Relaxed structures from a DFT study of interstitial Mn in SiGe (F-43m)

They can include metastable forms and reference structures, such as a clean host or a free molecule. Learned potentials proposed many of the starting structures, and made any amorphous part.

A periodic cell (Ge108MnSi108, net moment 3 μB), relaxed in HSE06:
217
Lattice="-0.0001 0 -16.6403 16.6402 0 0.0001 0 -16.6402 0" pbc="T T T"
Ge 8.312 -13.875 -16.632
Ge 13.885 -13.875 -16.632
Ge 5.539 -11.098 -16.634
Ge 11.09 -11.096 -16.563
Ge 8.311 -8.301 -16.631
Ge 13.868 -8.319 -16.636
Ge 11.089 -0.008 -16.635
Si 1.385 -15.253 -15.254
Si 12.472 -15.252 -15.256
Si 1.386 -9.705 -15.254
Si 6.935 -9.714 -15.256
Si 4.161 -6.934 -15.255
Si 15.254 -6.933 -15.251
Si 1.386 -4.16 -15.254
Si 6.933 -4.161 -15.254
Si 12.482 -4.161 -15.254
Si 4.158 -1.389 -15.253
Si 15.253 -1.385 -15.255
Si 6.927 -15.259 -15.248
Si 4.152 -12.482 -15.248
Si 9.69 -12.496 -15.236
Si 15.258 -12.47 -15.249
Si 12.491 -9.696 -15.238
Si 9.716 -6.929 -15.248
Si 9.705 -1.394 -15.248
Ge 13.866 -16.636 -13.871
Ge 0.001 -13.866 -13.866
Ge 5.543 -13.867 -13.864
Ge 11.089 -13.873 -13.859
Ge 2.769 -11.093 -13.864
Ge 8.314 -11.098 -13.859
Ge 13.87 -11.091 -13.858
Ge 0 -8.32 -13.866
Ge 5.55 -8.321 -13.871
Ge 11.096 -8.317 -13.858
Ge 2.774 -5.547 -13.868
Ge 8.321 -5.546 -13.866
Ge 13.866 -5.546 -13.866
Ge 0 -2.772 -13.868
Ge 5.546 -2.774 -13.867
Ge 11.094 -2.777 -13.864
Ge 2.772 0 -13.867
Ge 8.32 -0.003 -13.864
Si 4.158 -15.254 -12.478
Si 9.705 -15.259 -12.473
Si 15.253 -15.252 -12.482
Si 1.385 -12.48 -12.478
Si 6.928 -12.482 -12.473
Si 12.479 -12.481 -12.48
Si 4.163 -9.707 -12.484
Si 9.706 -9.708 -12.48
Si 15.257 -9.706 -12.474
Si 1.388 -6.933 -12.482
Si 6.935 -6.934 -12.482
Si 12.481 -6.93 -12.474
Si 4.16 -4.16 -12.481
Si 9.707 -4.161 -12.478
Si 15.254 -4.158 -12.482
Si 1.386 -1.386 -12.481
Si 6.932 -1.389 -12.478
Si 12.479 -1.383 -12.484
Ge 2.772 -13.866 -11.093
Ge 8.319 -13.867 -11.09
Ge 13.867 -13.866 -11.094
Ge 0.001 -11.094 -11.091
Ge 5.544 -11.093 -11.089
Ge 11.093 -11.093 -11.092
Ge 2.779 -8.319 -11.099
Ge 8.32 -8.319 -11.094
Ge 13.868 -8.319 -11.091
Ge 0.002 -5.545 -11.096
Ge 5.548 -5.547 -11.095
Ge 11.093 -5.545 -11.091
Ge 2.774 -2.773 -11.094
Ge 8.32 -2.774 -11.093
Ge 13.868 -2.768 -11.099
Ge 0 0.001 -11.095
Ge 5.546 0 -11.093
Ge 11.094 -0.003 -11.089
Si 1.386 -15.253 -9.707
Si 6.933 -15.253 -9.705
Si 12.482 -15.253 -9.706
Si 4.157 -12.48 -9.706
Si 9.707 -12.479 -9.705
Si 15.254 -12.481 -9.706
Si 1.394 -9.707 -9.715
Si 6.934 -9.705 -9.706
Si 12.48 -9.707 -9.706
Si 4.162 -6.933 -9.708
Si 9.706 -6.933 -9.706
Si 15.256 -6.931 -9.71
Si 1.387 -4.159 -9.708
Si 6.934 -4.16 -9.707
Si 12.48 -4.152 -9.715
Si 4.16 -1.386 -9.706
Si 9.707 -1.389 -9.705
Si 15.254 -1.385 -9.708
Ge -0.001 -13.868 -8.32
Ge 5.546 -13.866 -8.321
Ge 11.097 -13.864 -8.32
Ge 2.77 -11.094 -8.322
Ge 8.323 -11.09 -8.32
Ge 13.865 -11.096 -8.321
Ge 0.012 -8.317 -8.332
Ge 5.545 -8.32 -8.321
Ge 11.091 -8.322 -8.321
Ge 2.776 -5.545 -8.322
Ge 8.319 -5.547 -8.32
Ge 13.87 -5.535 -8.332
Ge 0.002 -2.771 -8.322
Ge 5.548 -2.772 -8.32
Ge 11.093 -2.776 -8.321
Ge 2.774 0.001 -8.32
Ge 8.321 -0.001 -8.321
Ge 13.866 -0.001 -8.32
Si 15.273 -9.713 -6.953
Si 12.474 -6.914 -6.953
Si 4.161 -15.252 -6.933
Si 9.717 -15.258 -6.938
Si 15.254 -15.256 -6.934
Si 1.386 -12.481 -6.934
Si 6.928 -12.47 -6.938
Si 12.485 -12.482 -6.927
Si 4.154 -9.706 -6.937
Si 9.705 -9.703 -6.927
Si 1.389 -6.931 -6.936
Si 6.931 -6.933 -6.934
Si 4.162 -4.158 -6.934
Si 9.706 -4.161 -6.934
Si 15.256 -4.157 -6.936
Si 1.388 -1.385 -6.934
Si 6.935 -1.385 -6.933
Si 12.481 -1.393 -6.937
Ge 8.311 -13.875 -5.565
Ge 5.538 -11.091 -5.55
Ge 13.923 -8.264 -5.603
Ge 0.012 -5.535 -5.55
Ge 11.096 -0.008 -5.55
Ge 5.551 -16.636 -5.546
Ge 2.774 -13.866 -5.547
Ge 13.868 -13.872 -5.548
Ge 0.001 -11.096 -5.546
Ge 11.111 -11.076 -5.548
Ge 2.771 -8.319 -5.548
Ge 8.315 -8.319 -5.548
Ge 5.545 -5.546 -5.547
Ge 11.091 -5.546 -5.545
Ge 2.779 -2.768 -5.548
Ge 8.32 -2.773 -5.547
Ge 13.868 -2.776 -5.548
Ge 0 -0.001 -5.547
Si 1.386 -15.253 -4.162
Si 6.935 -15.251 -4.152
Si 12.491 -15.269 -4.171
Si 4.159 -12.481 -4.159
Si 15.247 -12.482 -4.165
Si 1.386 -9.707 -4.16
Si 6.917 -9.696 -4.171
Si 12.554 -9.635 -4.233
Si 4.154 -6.93 -4.161
Si 9.705 -6.94 -4.164
Si 15.273 -6.914 -4.154
Si 1.394 -4.152 -4.16
Si 6.934 -4.161 -4.162
Si 12.48 -4.161 -4.16
Si 4.164 -1.383 -4.159
Si 9.706 -1.387 -4.159
Si 15.257 -1.393 -4.161
Si 9.673 -12.513 -4.143
Ge 0 -13.864 -2.778
Ge 5.539 -13.873 -2.769
Ge 11.09 -13.944 -2.771
Ge 2.772 -11.093 -2.773
Ge 8.242 -11.096 -2.77
Mn 11.093 -11.093 -2.773
Ge 13.869 -11.076 -2.791
Ge 0.001 -8.322 -2.771
Ge 5.538 -8.317 -2.776
Ge 11.111 -8.32 -2.79
Ge 2.77 -5.545 -2.773
Ge 8.323 -5.547 -2.777
Ge 13.865 -5.546 -2.771
Ge 0.001 -2.776 -2.773
Ge 5.544 -2.778 -2.774
Ge 11.093 -2.775 -2.773
Ge 2.769 -0.003 -2.774
Ge 8.314 -0.008 -2.769
Ge 13.87 -0.008 -2.776
Si 4.152 -15.259 -1.385
Si 9.69 -15.27 -1.37
Si 15.258 -15.258 -1.397
Si 1.385 -12.479 -1.387
Si 6.916 -12.496 -1.37
Si 12.464 -12.513 -1.354
Si 4.159 -9.708 -1.386
Si 9.672 -9.724 -1.352
Si 15.247 -9.702 -1.385
Si 1.386 -6.933 -1.386
Si 6.928 -6.929 -1.397
Si 12.484 -6.94 -1.385
Si 4.157 -4.161 -1.387
Si 9.707 -4.162 -1.387
Si 15.254 -4.161 -1.386
Si 1.385 -1.389 -1.387
Si 6.928 -1.394 -1.385
Si 12.479 -1.387 -1.386
Ge 2.77 -13.867 0.001
Ge 0 -11.089 -0.003
Ge 2.774 -8.319 0
Ge -0.001 -5.547 0.001
Ge 5.546 -5.546 -0.001
Ge 11.097 -5.547 -0.003
Ge 2.772 -2.774 0
Ge 8.319 -2.777 0.001
Ge 13.867 -2.773 0
Ge 0.001 -0.001 -0.001
Ge 5.543 -0.003 0

A periodic cell (Ge108MnSi108, charge +1, net moment 4 μB), relaxed in HSE06:
217
Lattice="-0.0001 0 -16.6403 16.6402 0 0.0001 0 -16.6402 0" pbc="T T T"
Ge 8.313 -13.874 -16.633
Ge 13.885 -13.885 -16.622
Ge 0.01 -11.093 -16.636
Ge 11.081 -11.081 -16.563
Ge 8.266 -8.266 -16.594
Ge 13.874 -8.313 -16.633
Ge 5.536 -5.536 -16.636
Ge 11.093 -0.01 -16.636
Si 1.386 -15.254 -15.254
Si 4.159 -12.483 -15.251
Si 4.158 -6.931 -15.252
Si 1.387 -4.158 -15.252
Si 6.931 -4.158 -15.252
Si 12.483 -4.159 -15.251
Si 4.158 -1.387 -15.252
Si 15.253 -1.386 -15.253
Si 6.928 -15.26 -15.247
Si 12.471 -15.259 -15.248
Si 9.688 -12.497 -15.233
Si 15.258 -12.471 -15.248
Si 1.392 -9.705 -15.249
Si 6.918 -9.715 -15.238
Si 12.497 -9.688 -15.233
Si 9.715 -6.918 -15.238
Si 15.26 -6.928 -15.247
Si 9.704 -1.392 -15.249
Ge 0 -13.868 -13.867
Ge 5.545 -13.868 -13.864
Ge 11.093 -13.871 -13.857
Ge 2.776 -11.094 -13.864
Ge 8.315 -11.094 -13.855
Ge 13.871 -11.093 -13.857
Ge 0.003 -8.32 -13.864
Ge 5.539 -8.316 -13.859
Ge 11.094 -8.315 -13.855
Ge 2.772 -5.544 -13.866
Ge 8.316 -5.539 -13.859
Ge 13.868 -5.545 -13.864
Ge 0 -2.772 -13.867
Ge 5.544 -2.772 -13.866
Ge 11.094 -2.776 -13.864
Ge 2.772 0 -13.867
Ge 8.32 -0.003 -13.864
Ge 13.868 0 -13.867
Si 4.158 -15.255 -12.48
Si 9.704 -15.258 -12.474
Si 15.253 -15.254 -12.481
Si 1.385 -12.48 -12.482
Si 6.928 -12.482 -12.474
Si 12.48 -12.48 -12.477
Si 4.158 -9.707 -12.475
Si 9.706 -9.706 -12.476
Si 15.258 -9.704 -12.474
Si 1.388 -6.932 -12.479
Si 6.932 -6.932 -12.478
Si 12.482 -6.928 -12.474
Si 4.159 -4.159 -12.479
Si 9.707 -4.158 -12.475
Si 15.255 -4.158 -12.48
Si 1.386 -1.387 -12.48
Si 6.931 -1.388 -12.479
Si 12.48 -1.385 -12.482
Ge 2.769 -13.868 -11.097
Ge 8.318 -13.868 -11.092
Ge 13.868 -13.868 -11.093
Ge 0.003 -11.094 -11.091
Ge 5.545 -11.093 -11.09
Ge 11.094 -11.094 -11.093
Ge 2.774 -8.318 -11.093
Ge 8.319 -8.319 -11.093
Ge 13.868 -8.318 -11.092
Ge 0.001 -5.544 -11.095
Ge 5.545 -5.546 -11.093
Ge 11.093 -5.545 -11.09
Ge 2.773 -2.773 -11.094
Ge 8.318 -2.774 -11.093
Ge 13.868 -2.77 -11.097
Ge 0 0 -11.095
Ge 5.544 -0.001 -11.095
Ge 11.094 -0.003 -11.091
Si 1.387 -15.255 -9.709
Si 6.931 -15.255 -9.709
Si 12.483 -15.256 -9.708
Si 4.154 -12.48 -9.713
Si 9.707 -12.482 -9.709
Si 15.256 -12.483 -9.708
Si 1.392 -9.707 -9.709
Si 6.933 -9.705 -9.707
Si 12.481 -9.707 -9.709
Si 4.16 -6.933 -9.707
Si 9.705 -6.933 -9.707
Si 15.255 -6.931 -9.709
Si 1.387 -4.159 -9.707
Si 6.932 -4.16 -9.707
Si 12.48 -4.154 -9.713
Si 4.159 -1.387 -9.707
Si 9.707 -1.392 -9.709
Si 15.255 -1.387 -9.709
Ge 0.003 -13.868 -8.322
Ge 5.536 -13.871 -8.331
Ge 11.094 -13.867 -8.324
Ge 2.777 -11.093 -8.322
Ge 8.322 -11.094 -8.325
Ge 13.867 -11.094 -8.324
Ge 0.008 -8.316 -8.328
Ge 5.546 -8.319 -8.321
Ge 11.094 -8.322 -8.325
Ge 2.774 -5.546 -8.321
Ge 8.319 -5.546 -8.321
Ge 13.871 -5.536 -8.331
Ge 0.001 -2.772 -8.322
Ge 5.545 -2.774 -8.321
Ge 11.093 -2.777 -8.321
Ge 2.772 -0.001 -8.322
Ge 8.316 -0.008 -8.328
Ge 13.868 -0.003 -8.322
Si 6.913 -12.471 -6.954
Si 12.47 -6.913 -6.954
Si 4.158 -15.255 -6.936
Si 9.715 -15.27 -6.949
Si 15.26 -15.26 -6.939
Si 1.393 -12.482 -6.939
Si 12.488 -12.488 -6.935
Si 4.16 -9.705 -6.934
Si 9.699 -9.699 -6.934
Si 15.269 -9.715 -6.949
Si 1.389 -6.932 -6.935
Si 6.929 -6.929 -6.938
Si 4.16 -4.16 -6.934
Si 9.705 -4.16 -6.934
Si 15.255 -4.158 -6.936
Si 1.388 -1.388 -6.935
Si 6.932 -1.389 -6.935
Si 12.482 -1.393 -6.939
Ge 8.266 -13.914 -5.601
Ge 13.874 -13.874 -5.554
Ge 0.011 -11.094 -5.552
Ge 11.092 -11.093 -5.559
Ge 8.315 -8.315 -5.552
Ge 13.913 -8.266 -5.601
Ge 0.007 -5.539 -5.551
Ge 5.539 -0.008 -5.551
Ge 11.094 -0.011 -5.552
Ge 2.775 -13.868 -5.549
Ge 5.542 -11.094 -5.545
Ge 2.774 -8.319 -5.548
Ge 5.546 -5.546 -5.547
Ge 11.094 -5.542 -5.545
Ge 2.774 -2.774 -5.549
Ge 8.319 -2.774 -5.548
Ge 13.868 -2.775 -5.549
Ge 0.003 -0.003 -5.547
Si 1.392 -15.258 -4.162
Si 6.918 -15.27 -4.151
Si 12.497 -15.273 -4.179
Si 9.66 -12.568 -4.206
Si 4.158 -12.482 -4.16
Si 15.273 -12.497 -4.179
Si 1.391 -9.706 -4.16
Si 6.932 -9.699 -4.168
Si 12.568 -9.661 -4.206
Si 4.16 -6.933 -4.162
Si 9.699 -6.933 -4.168
Si 15.269 -6.918 -4.151
Si 1.391 -4.158 -4.16
Si 6.933 -4.16 -4.162
Si 12.481 -4.158 -4.16
Si 4.158 -1.392 -4.16
Si 9.706 -1.391 -4.16
Si 15.258 -1.392 -4.162
Ge 0.01 -13.871 -2.774
Ge 5.542 -13.867 -2.772
Ge 11.081 -13.942 -2.786
Ge 2.774 -11.094 -2.773
Ge 8.308 -11.093 -2.774
Mn 11.115 -11.114 -2.752
Ge 13.943 -11.081 -2.786
Ge 0.011 -8.315 -2.772
Ge 5.542 -8.322 -2.773
Ge 11.093 -8.308 -2.774
Ge 2.777 -5.545 -2.774
Ge 8.322 -5.542 -2.773
Ge 13.867 -5.543 -2.772
Ge 0.003 -2.776 -2.773
Ge 5.545 -2.777 -2.774
Ge 11.094 -2.774 -2.773
Ge 2.776 -0.003 -2.773
Ge 8.315 -0.011 -2.772
Ge 13.871 -0.01 -2.774
Si 4.159 -15.256 -1.384
Si 9.688 -15.273 -1.37
Si 15.259 -15.259 -1.396
Si 1.39 -12.48 -1.386
Si 6.931 -12.488 -1.378
Si 12.499 -12.498 -1.366
Si 4.158 -9.707 -1.385
Si 15.273 -9.688 -1.369
Si 1.393 -6.928 -1.385
Si 6.913 -6.913 -1.396
Si 12.488 -6.932 -1.378
Si 4.154 -4.154 -1.387
Si 9.707 -4.158 -1.385
Si 15.256 -4.159 -1.384
Si 1.385 -1.385 -1.387
Si 6.928 -1.393 -1.385
Si 12.48 -1.39 -1.386
Si 9.662 -9.662 -1.298
Ge 2.773 -13.868 0.001
Ge 5.542 -11.094 0
Ge 2.775 -8.318 0.002
Ge 0.003 -5.545 0.001
Ge 11.094 -5.543 0
Ge 2.77 -2.77 0.001
Ge 8.318 -2.775 0.002
Ge 13.868 -2.773 0.001
Ge 0 0 0.001
Ge 5.545 -0.003 0.001

A periodic cell (Ge108MnSi108, charge +2, net moment 5 μB), relaxed in HSE06:
217
Lattice="-0.0001 0 -16.6403 16.6402 0 0.0001 0 -16.6402 0" pbc="T T T"
Ge 2.773 -13.869 -16.638
Ge 8.31 -13.877 -16.63
Ge 13.93 -13.93 -16.577
Ge 0.012 -11.095 -16.638
Ge 5.534 -11.091 -16.638
Ge 11.093 -11.093 -16.584
Ge 2.773 -8.317 -16.638
Ge 8.256 -8.256 -16.577
Ge 13.877 -8.31 -16.63
Ge 5.536 -5.537 -16.634
Ge 11.091 -5.535 -16.638
Ge 2.773 -2.773 -16.638
Ge 8.317 -2.773 -16.638
Ge 13.869 -2.773 -16.638
Ge 0.01 -0.01 -16.634
Ge 11.095 -0.012 -16.637
Si 1.39 -15.256 -15.252
Si 4.156 -6.931 -15.251
Si 1.388 -4.158 -15.252
Si 6.931 -4.156 -15.251
Si 4.158 -1.388 -15.252
Si 15.256 -1.39 -15.251
Si 6.924 -15.263 -15.245
Si 12.467 -15.274 -15.233
Si 4.156 -12.484 -15.249
Si 9.687 -12.499 -15.236
Si 15.274 -12.468 -15.233
Si 1.39 -9.703 -15.249
Si 6.912 -9.719 -15.233
Si 12.499 -9.687 -15.236
Si 9.719 -6.912 -15.233
Si 15.263 -6.924 -15.244
Si 12.484 -4.156 -15.249
Si 9.703 -1.39 -15.249
Ge 0.01 -13.873 -13.857
Ge 5.543 -13.868 -13.864
Ge 11.095 -13.87 -13.855
Ge 2.773 -11.093 -13.865
Ge 8.317 -11.091 -13.855
Ge 13.87 -11.095 -13.855
Ge 0.003 -8.318 -13.864
Ge 5.537 -8.313 -13.857
Ge 11.091 -8.317 -13.855
Ge 2.772 -5.544 -13.865
Ge 8.313 -5.537 -13.857
Ge 13.868 -5.543 -13.864
Ge 0.002 -2.774 -13.865
Ge 5.544 -2.772 -13.865
Ge 11.093 -2.773 -13.865
Ge 2.774 -0.002 -13.865
Ge 8.318 -0.003 -13.864
Ge 13.873 -0.01 -13.857
Si 4.158 -15.256 -12.479
Si 9.703 -15.258 -12.477
Si 15.256 -15.256 -12.477
Si 1.39 -12.48 -12.477
Si 6.928 -12.484 -12.477
Si 12.481 -12.481 -12.474
Si 4.156 -9.707 -12.477
Si 9.705 -9.705 -12.474
Si 15.258 -9.703 -12.477
Si 1.388 -6.931 -12.479
Si 6.931 -6.931 -12.477
Si 12.484 -6.928 -12.477
Si 4.159 -4.159 -12.48
Si 9.707 -4.156 -12.476
Si 15.255 -4.158 -12.479
Si 1.387 -1.387 -12.48
Si 6.931 -1.388 -12.479
Si 12.48 -1.39 -12.476
Ge 2.773 -13.869 -11.094
Ge 8.317 -13.869 -11.094
Ge 13.869 -13.869 -11.093
Ge 0.002 -11.093 -11.094
Ge 5.544 -11.093 -11.094
Ge 11.093 -11.093 -11.094
Ge 2.773 -8.317 -11.094
Ge 8.317 -8.317 -11.093
Ge 13.869 -8.317 -11.094
Ge 0.002 -5.544 -11.095
Ge 5.544 -5.544 -11.093
Ge 11.093 -5.544 -11.094
Ge 2.773 -2.773 -11.094
Ge 8.317 -2.773 -11.094
Ge 13.869 -2.773 -11.094
Ge 0.002 -0.002 -11.093
Ge 5.544 -0.002 -11.095
Ge 11.093 -0.002 -11.094
Si 1.388 -15.256 -9.709
Si 6.931 -15.256 -9.71
Si 12.484 -15.258 -9.711
Si 4.156 -12.48 -9.711
Si 9.705 -12.481 -9.713
Si 15.258 -12.484 -9.711
Si 1.39 -9.707 -9.711
Si 6.928 -9.703 -9.711
Si 12.481 -9.705 -9.713
Si 4.158 -6.931 -9.709
Si 9.703 -6.928 -9.711
Si 15.256 -6.931 -9.71
Si 1.387 -4.159 -9.708
Si 6.931 -4.158 -9.709
Si 12.48 -4.156 -9.711
Si 4.159 -1.387 -9.708
Si 9.707 -1.39 -9.711
Si 15.256 -1.388 -9.709
Ge 0.003 -13.868 -8.324
Ge 5.537 -13.873 -8.33
Ge 11.091 -13.87 -8.332
Ge 2.773 -11.093 -8.323
Ge 8.317 -11.095 -8.332
Ge 13.87 -11.091 -8.332
Ge 0.01 -8.313 -8.33
Ge 5.543 -8.318 -8.324
Ge 11.095 -8.317 -8.332
Ge 2.774 -5.544 -8.323
Ge 8.318 -5.543 -8.324
Ge 13.873 -5.537 -8.33
Ge 0.002 -2.772 -8.323
Ge 5.544 -2.774 -8.323
Ge 11.093 -2.773 -8.323
Ge 2.772 -0.002 -8.323
Ge 8.313 -0.01 -8.33
Ge 13.868 -0.003 -8.324
Si 9.719 -15.274 -6.954
Si 6.912 -12.468 -6.954
Si 12.499 -12.499 -6.951
Si 9.687 -9.687 -6.951
Si 15.274 -9.719 -6.954
Si 12.468 -6.912 -6.954
Si 4.156 -15.256 -6.936
Si 15.263 -15.263 -6.943
Si 1.39 -12.484 -6.938
Si 4.156 -9.703 -6.938
Si 1.39 -6.931 -6.936
Si 6.924 -6.924 -6.943
Si 4.158 -4.158 -6.936
Si 9.703 -4.156 -6.938
Si 15.256 -4.156 -6.936
Si 1.388 -1.388 -6.936
Si 6.931 -1.39 -6.936
Si 12.484 -1.39 -6.938
Ge 8.256 -13.93 -5.611
Ge 13.877 -13.877 -5.557
Ge 0.012 -11.091 -5.55
Ge 5.534 -11.095 -5.55
Ge 11.093 -11.093 -5.603
Ge 8.31 -8.31 -5.557
Ge 13.93 -8.256 -5.611
Ge 0.01 -5.537 -5.553
Ge 11.095 -5.534 -5.55
Ge 5.537 -0.01 -5.553
Ge 2.773 -13.869 -5.55
Ge 2.773 -8.317 -5.55
Ge 5.543 -5.543 -5.549
Ge 2.773 -2.773 -5.55
Ge 8.317 -2.773 -5.55
Ge 13.869 -2.773 -5.55
Ge 0.003 -0.003 -5.549
Ge 11.091 -0.012 -5.55
Si 1.39 -15.258 -4.164
Si 12.499 -15.271 -4.18
Si 4.154 -12.481 -4.161
Si 9.64 -12.546 -4.227
Si 15.271 -12.499 -4.18
Si 1.393 -9.705 -4.161
Si 6.915 -9.687 -4.18
Si 12.546 -9.64 -4.227
Si 4.156 -6.928 -4.164
Si 9.687 -6.915 -4.18
Si 1.39 -4.156 -4.16
Si 6.928 -4.156 -4.164
Si 12.481 -4.154 -4.161
Si 4.156 -1.39 -4.16
Si 9.705 -1.393 -4.161
Si 15.258 -1.39 -4.164
Si 6.912 -15.274 -4.148
Si 15.274 -6.912 -4.148
Ge 0.012 -13.87 -2.772
Ge 5.535 -13.87 -2.776
Ge 11.093 -13.923 -2.773
Ge 2.773 -11.093 -2.774
Ge 8.263 -11.093 -2.774
Mn 11.093 -11.093 -2.774
Ge 13.923 -11.093 -2.774
Ge 0.012 -8.317 -2.776
Ge 5.534 -8.317 -2.772
Ge 11.093 -8.263 -2.774
Ge 2.773 -5.544 -2.774
Ge 8.317 -5.534 -2.772
Ge 13.87 -5.535 -2.775
Ge 0.002 -2.773 -2.774
Ge 5.544 -2.773 -2.774
Ge 11.093 -2.773 -2.774
Ge 2.773 -0.002 -2.774
Ge 8.317 -0.012 -2.775
Ge 13.87 -0.012 -2.772
Si 4.156 -15.258 -1.383
Si 9.687 -15.271 -1.368
Si 15.274 -15.274 -1.399
Si 1.393 -12.481 -1.386
Si 6.916 -12.499 -1.368
Si 4.154 -9.705 -1.386
Si 15.271 -9.687 -1.367
Si 1.39 -6.928 -1.383
Si 6.912 -6.912 -1.399
Si 12.499 -6.916 -1.367
Si 4.156 -4.156 -1.387
Si 9.705 -4.154 -1.386
Si 15.258 -4.156 -1.383
Si 1.39 -1.39 -1.387
Si 6.928 -1.39 -1.383
Si 12.481 -1.393 -1.386
Si 12.547 -12.546 -1.32
Si 9.64 -9.64 -1.32
Ge 0.003 -5.543 0.001
Ge 5.543 -0.003 0.001
